Relaxed point defects in FeCoB8 (P-4m2)

Each is one defect in a periodic cell, named by the atoms that it adds and removes. Nearby atoms may have rearranged, and its site needn't be the most stable one. Unless it was free, the lattice is the bulk crystal's, which may come from another functional.

Cu in place of one Fe atom (B80Co10CuFe9), relaxed in r2SCAN:
100
Lattice="3.6246 7.2492 -5.134 3.6246 7.2492 5.134 7.2492 -3.6246 5.134" pbc="T T T"
B 3.693 6.443 -3.108
Co 5.502 5.408 -2.524
Co 5.578 9.086 -2.492
B 2.814 3.648 -1.943
B 4.588 7.135 -1.764
B 6.329 7.26 -1.832
B 6.228 12.266 -0.906
B 2.678 1.761 -0.618
B 2.745 5.435 -0.59
B 4.534 5.488 -0.645
B 6.386 5.477 -0.629
B 8.167 9.033 -0.583
B 6.356 9.056 -0.589
B 8.235 5.392 -0.534
Fe 3.652 3.618 -0.024
Fe 7.169 3.683 -0.021
Fe 7.265 7.252 0.033
Fe 7.268 10.83 0.022
B 1.745 2.646 0.542
B 5.4 2.721 0.561
B 5.396 4.574 0.608
B 9.139 6.286 0.595
B 5.422 8.179 0.649
B 5.409 10.035 0.635
B 5.475 6.379 0.661
B 9.118 8.104 0.666
B 9.069 9.998 0.656
B 2.129 0.901 0.845
B 8.746 4.407 0.936
B 8.34 2.511 1.106
B 10.29 4.497 1.615
B 11.101 5.982 1.625
B 6.799 2.696 1.707
B 7.448 1.071 1.81
B 3.686 4.533 1.824
B 7.3 11.919 1.798
B 3.63 -0.911 1.932
B 3.63 0.932 1.938
B 7.257 8.148 1.922
B 10.859 8.084 1.87
B 7.296 9.995 1.9
B 10.872 9.96 1.887
B 3.669 2.772 1.956
B 7.207 4.506 1.994
B 3.523 6.389 1.967
B 7.171 6.391 1.964
Co 5.5 9.118 2.524
Co 9.066 9.053 2.548
Co 5.364 1.818 2.622
Co 5.429 5.438 2.556
Co 9.218 1.789 2.725
Co 8.896 5.472 2.683
B 8.173 0.07 3.15
B 11.699 7.078 3.086
B 4.45 7.297 3.132
B 4.512 0.058 3.205
B 6.382 0.067 3.156
B 2.694 3.588 3.197
B 6.354 3.572 3.208
B 4.556 3.667 3.247
B 10.032 3.69 3.215
B 8.13 7.268 3.226
B 9.978 7.255 3.202
B 10.045 10.831 3.205
B 8.187 10.856 3.205
B 8.177 3.615 3.343
B 6.232 7.258 3.345
B 12.265 11.17 3.602
B 8.058 -1.62 4.249
B 6.368 -1.515 4.264
B 4.371 5.359 4.373
B 11.775 5.465 4.431
B 10.082 9.083 4.351
B 6.361 1.836 4.503
B 8.19 1.873 4.472
B 8.125 5.429 4.546
B 9.963 5.427 4.456
B 8.15 9.064 4.453
B 6.281 5.519 4.573
B 11.848 9.167 4.606
Fe 7.267 0.071 5.093
Fe 10.873 3.636 5.148
Fe 10.871 7.245 5.077
Fe 7.323 7.265 5.116
Fe 7.23 3.639 5.16
Cu 3.847 7.297 5.152
B 9.117 8.16 5.645
B 9.071 0.866 5.716
B 5.349 4.616 5.746
B 9.107 6.373 5.743
B 12.702 8.245 5.723
B 9.074 2.723 5.827
B 9.057 4.538 5.838
B 5.618 6.446 5.971
B 11.023 4.594 6.919
B 10.877 6.364 6.961
B 7.427 4.447 7.151
Co 9.038 1.641 7.517
Co 9.051 5.598 7.619
B 10.028 2.969 8.726

Cu in place of one Co atom (B80Co9CuFe10), relaxed in r2SCAN:
100
Lattice="3.6246 7.2492 -5.134 3.6246 7.2492 5.134 7.2492 -3.6246 5.134" pbc="T T T"
B 3.698 6.442 -3.151
Co 5.432 5.317 -2.594
Cu 5.437 9.062 -2.567
B 2.727 3.64 -1.884
B 4.6 6.93 -1.686
B 6.26 6.978 -1.722
B 6.273 11.193 -1.686
B 8.027 9.078 -0.772
B 2.718 1.802 -0.672
B 4.482 5.424 -0.577
B 6.39 5.44 -0.618
B 8.178 5.413 -0.619
B 4.549 9.071 -0.605
B 6.325 9.052 -0.605
B 6.392 12.699 -0.577
Fe 3.645 3.627 -0.035
Fe 7.249 3.625 0
Fe 7.251 7.229 0.035
Fe 3.614 7.217 0.06
Fe 7.26 10.906 0.06
B 1.803 0.924 0.605
B 1.822 2.7 0.605
B 9.037 2.696 0.619
B 5.434 2.766 0.618
B 9.064 4.484 0.618
B 5.461 4.554 0.619
B 9.049 6.392 0.577
B 9.018 8.19 0.565
B 9.057 9.94 0.609
B 5.436 6.355 0.708
B 5.427 8.155 0.672
B 5.447 9.968 0.672
B 3.944 0.976 1.686
B 3.895 2.635 1.722
B 10.603 4.614 1.722
B 10.555 6.273 1.686
B 3.524 -0.802 1.941
B 7.31 0.903 1.914
B 7.309 2.734 1.928
B 7.19 4.516 1.928
B 3.626 6.347 1.917
B 7.188 6.347 1.914
B 7.264 8.146 1.884
B 10.974 8.052 1.941
B 7.241 9.948 1.881
B 10.895 9.951 1.872
B 7.248 11.776 1.917
B 3.552 4.432 1.983
Co 9.087 9.033 2.545
Co 5.557 1.807 2.594
Co 9.09 1.837 2.59
Co 5.408 5.412 2.59
Co 8.942 5.442 2.594
Co 5.437 9.062 2.567
B 6.347 -0.001 3.217
B 4.432 0.073 3.151
B 4.427 3.524 3.194
B 10.071 3.725 3.194
B 4.522 7.234 3.25
B 10.066 7.176 3.151
B 8.152 7.25 3.217
B 8.152 10.813 3.22
B 9.983 10.814 3.206
B 11.765 10.933 3.206
B 8.175 -0.008 3.253
B 6.326 3.604 3.262
B 8.172 3.646 3.262
B 6.324 7.258 3.253
B 11.863 7.52 3.412
B 6.355 -1.811 4.426
B 10.096 5.42 4.362
B 8.143 9.06 4.426
B 8.155 -1.802 4.462
B 6.366 1.823 4.491
B 8.183 1.808 4.525
B 6.315 5.441 4.525
B 8.132 5.426 4.491
B 9.945 9.086 4.515
B 11.733 9.059 4.516
B 9.933 1.768 4.569
B 4.566 5.481 4.569
Fe 7.217 0.011 5.074
Fe 7.249 3.625 5.134
Fe 7.281 7.238 5.074
Fe 10.872 7.269 5.169
B 9.066 4.558 5.743
B 9.105 6.308 5.699
B 9.074 8.106 5.711
B 9.05 2.742 5.777
B 5.448 4.508 5.777
B 12.687 8.143 5.842
B 9.045 0.778 5.906
B 5.453 6.471 5.906
B 7.228 4.548 7.006
B 10.882 4.55 7.015
B 10.859 6.352 7.018
Co 9.067 1.932 7.674
Co 9.036 5.466 7.679
B 9.971 3.686 8.354
Fe 10.854 3.622 10.233

Cu in place of one B atom (B79Co10CuFe10), relaxed in r2SCAN:
100
Lattice="3.6246 7.2492 -5.134 3.6246 7.2492 5.134 7.2492 -3.6246 5.134" pbc="T T T"
B 3.197 6.215 -3.416
Co 5.732 5.323 -2.561
Co 5.679 9.194 -2.549
Cu 4.562 7.233 -2.182
B 2.71 3.707 -1.918
B 6.543 7.232 -1.913
B 4.551 5.477 -0.76
B 6.421 5.501 -0.662
B 4.531 9.053 -0.718
B 0.91 1.777 -0.618
B 2.724 1.8 -0.615
B 8.176 5.389 -0.616
B 6.36 9.084 -0.613
B 8.156 9.081 -0.594
Fe 3.633 3.66 -0.057
Fe 7.266 3.625 0.027
Fe 7.257 10.894 -0.011
Fe 7.262 7.283 0.064
B 9.038 2.679 0.616
B 9.064 4.494 0.624
B 5.495 4.597 0.581
B 5.425 6.383 0.589
B 5.387 8.186 0.618
B 5.456 10 0.648
B 1.851 0.871 0.722
B 1.838 2.707 0.657
B 5.412 2.816 0.661
B 9.005 6.337 0.678
B 9.102 8.119 0.712
B 9.049 9.984 0.667
B 10.462 4.573 1.738
B 3.307 4.707 1.723
B 3.979 6.214 1.713
B 7.625 11.999 1.726
B 11.158 6.097 1.784
B 3.828 -0.909 1.941
B 7.096 0.882 1.94
B 7.162 2.758 1.946
B 3.692 2.901 1.911
B 7.225 4.555 1.941
B 10.823 9.899 1.918
B 7.248 10.09 1.921
B 3.768 0.949 1.978
B 7.278 6.402 1.956
B 10.785 8.017 1.956
B 7.254 8.196 1.953
Co 5.413 2.02 2.549
Co 8.824 1.793 2.612
Co 5.446 9.089 2.575
Co 9.038 9.062 2.596
Co 8.903 5.426 2.66
Co 5.596 5.516 2.65
B 8.042 0.004 3.225
B 9.849 3.565 3.156
B 2.749 3.745 3.19
B 6.315 3.714 3.248
B 4.517 3.81 3.22
B 11.724 7.135 3.199
B 4.538 7.197 3.181
B 11.8 10.754 3.223
B 8.168 10.98 3.182
B 8.079 3.63 3.267
B 9.957 7.209 3.298
B 6.38 7.323 3.286
B 8.174 7.254 3.287
B 10.016 10.796 3.257
B 6.194 -0.368 3.417
B 4.713 0.362 3.432
B 9.979 1.843 4.374
B 13.574 9.031 4.393
B 6.351 -1.841 4.48
B 6.318 1.836 4.531
B 8.071 1.757 4.498
B 4.544 5.443 4.45
B 9.959 5.403 4.494
B 6.371 5.462 4.55
B 11.727 9.044 4.514
B 8.161 9.071 4.542
B 9.938 9.089 4.537
B 8.147 5.422 4.559
Fe 7.247 -0.044 5.169
Fe 7.214 3.602 5.159
Fe 10.833 3.622 5.153
Fe 10.839 7.233 5.167
Fe 7.288 7.27 5.18
B 9.052 0.909 5.738
B 8.998 2.67 5.722
B 12.621 8.136 5.748
B 9.051 4.447 5.781
B 5.462 4.56 5.78
B 5.477 6.383 5.841
B 9.022 6.307 5.858
B 9.076 8.162 5.881
B 10.907 4.417 7.009
B 7.369 4.448 7.056
B 10.804 6.314 7.095
Co 8.879 1.735 7.742
Co 9.124 5.223 7.664
B 10 3.465 8.31
Fe 10.847 3.601 10.175
